Relaxed surfaces of CuPd3Ni4 (P4mm)

Miller indices refer to the conventional cell with roughly a = 2.9 Å, c = 12.3 Å. A slab's termination, or an adsorbate's site, needn't be the most stable one. Unless it was free, the lattice is the bulk crystal's, which may come from another functional.

A (001) slab (1 Cu, 4 Ni and 3 Pd atoms, net moment 3.4 μB), relaxed in r2SCAN with the first 3 atoms held:
8
Lattice="2.8365 0 0 0 2.8365 0 0 0 24.6749" pbc="T T F"
Pd 1.418 1.418 10.43
Ni 0 0 12.046
Ni 1.418 1.418 13.325
Pd 1.418 1.418 7.158
Cu 0 0 8.765
Ni 0 0 14.659
Ni 1.418 1.418 15.947
Pd 0 0 17.516

A (104) slab (6 Cu, 24 Ni and 18 Pd atoms, net moment 21.9 μB), relaxed in r2SCAN with the first 16 atoms held:
48
Lattice="2.8365 0 0 0 16.7557 0 0 0 25.2105" pbc="T T F"
Ni 1.418 0.487 11.314
Pd 0 2.621 11.351
Ni 0 15.334 11.485
Pd 1.418 5.005 11.617
Ni 1.418 13.398 11.631
Cu 0 7.165 11.678
Pd 1.418 9.346 11.758
Ni 0 11.496 11.809
Pd 0 0.7 13.438
Ni 1.418 15.322 13.402
Ni 0 13.413 13.573
Pd 1.418 3.084 13.705
Ni 1.418 11.477 13.718
Cu 0 5.245 13.765
Pd 1.418 7.426 13.845
Ni 0 9.576 13.896
Pd 0 6.126 7.198
Ni 1.418 3.932 7.288
Ni 0 1.962 7.37
Pd 1.418 8.498 7.408
Ni 1.418 0.027 7.546
Cu 0 10.623 7.546
Pd 1.418 12.814 7.54
Ni 0 14.899 7.671
Ni 1.418 2.282 9.231
Pd 0 4.416 9.306
Ni 0 0.353 9.415
Pd 1.418 6.78 9.532
Cu 0 8.924 9.567
Ni 1.418 15.154 9.552
Pd 1.418 11.103 9.676
Ni 0 13.239 9.676
Ni 1.418 13.549 15.508
Pd 0 15.674 15.522
Ni 0 11.631 15.656
Pd 1.418 1.282 15.77
Ni 1.418 9.671 15.8
Cu 0 3.434 15.885
Pd 1.418 5.595 15.901
Ni 0 7.748 15.983
Ni 1.418 11.843 17.539
Pd 0 13.916 17.641
Ni 0 9.943 17.669
Ni 1.418 7.985 17.819
Cu 0 1.682 17.897
Pd 1.418 16.268 17.855
Pd 1.418 3.849 18.039
Ni 0 6.024 17.999

A (103) slab (6 Cu, 24 Ni and 18 Pd atoms, net moment 22.4 μB), relaxed in r2SCAN with the first 18 atoms held:
48
Lattice="2.8365 0 0 0 14.9812 0 0 0 27.8731" pbc="T T F"
Ni 0 1.632 11.395
Ni 1.418 14.716 11.809
Ni 0 12.858 12.25
Pd 1.418 10.722 12.499
Cu 0 8.551 12.724
Pd 0 4.005 13.033
Pd 1.418 6.404 12.965
Ni 1.418 1.887 13.294
Ni 0 0.021 13.73
Ni 1.418 13.105 14.143
Ni 0 11.247 14.585
Pd 1.418 9.111 14.833
Cu 0 6.94 15.058
Pd 1.418 4.792 15.299
Pd 0 2.394 15.368
Ni 1.418 0.276 15.629
Ni 0 13.391 16.064
Ni 1.418 11.494 16.478
Ni 1.418 3.572 7.144
Ni 0 1.698 7.461
Pd 1.418 14.507 7.776
Cu 0 12.287 8.007
Pd 0 7.709 8.339
Pd 1.418 10.116 8.288
Ni 1.418 5.583 8.516
Ni 0 3.578 9.041
Ni 1.418 1.571 9.423
Ni 0 14.617 9.887
Pd 1.418 12.452 10.149
Cu 0 10.232 10.397
Pd 1.418 8.069 10.64
Pd 0 5.642 10.652
Ni 1.418 3.508 10.967
Ni 0 9.643 16.924
Pd 1.418 7.495 17.221
Cu 0 5.296 17.373
Pd 0 0.682 17.68
Pd 1.418 3.118 17.657
Ni 1.418 13.524 17.971
Ni 0 11.613 18.438
Ni 1.418 9.623 18.871
Ni 0 7.679 19.393
Pd 1.418 5.554 19.482
Cu 0 3.377 19.776
Pd 1.418 1.221 19.938
Pd 0 13.789 20.052
Ni 1.418 11.653 20.391
Ni 0 9.788 20.702

A (102) slab (5 Cu, 20 Ni and 15 Pd atoms, net moment 18.6 μB), relaxed in r2SCAN with the first 14 atoms held:
40
Lattice="2.8365 0 0 0 13.5723 0 0 0 26.8905" pbc="T T F"
Pd 0 6.792 11.398
Ni 0 0.621 11.681
Ni 1.418 4.751 12.02
Pd 1.418 12.131 12.294
Ni 0 2.987 12.77
Cu 0 10.032 12.889
Ni 1.418 1.189 13.504
Pd 1.418 7.957 13.495
Pd 0 5.607 13.975
Ni 0 13.007 14.258
Ni 1.418 3.565 14.597
Pd 1.418 10.946 14.87
Ni 0 1.802 15.347
Cu 0 8.846 15.465
Pd 1.418 1.027 7.233
Ni 0 5.547 7.703
Cu 0 12.447 7.78
Ni 1.418 3.686 8.249
Pd 1.418 10.349 8.344
Pd 0 7.992 8.762
Ni 0 1.92 9.099
Ni 1.418 5.953 9.46
Pd 1.418 13.372 9.727
Ni 0 4.14 10.185
Cu 0 11.235 10.3
Pd 1.418 9.135 10.902
Ni 1.418 2.368 10.957
Ni 1.418 13.479 16.022
Pd 1.418 6.856 16.108
Pd 0 4.552 16.503
Ni 0 11.751 16.924
Ni 1.418 2.572 17.197
Pd 1.418 9.665 17.457
Ni 0 0.745 17.693
Cu 0 7.69 18.145
Pd 1.418 5.641 18.622
Ni 1.418 12.643 18.624
Pd 0 3.401 19.15
Ni 0 10.807 19.169
Ni 1.418 1.376 19.479
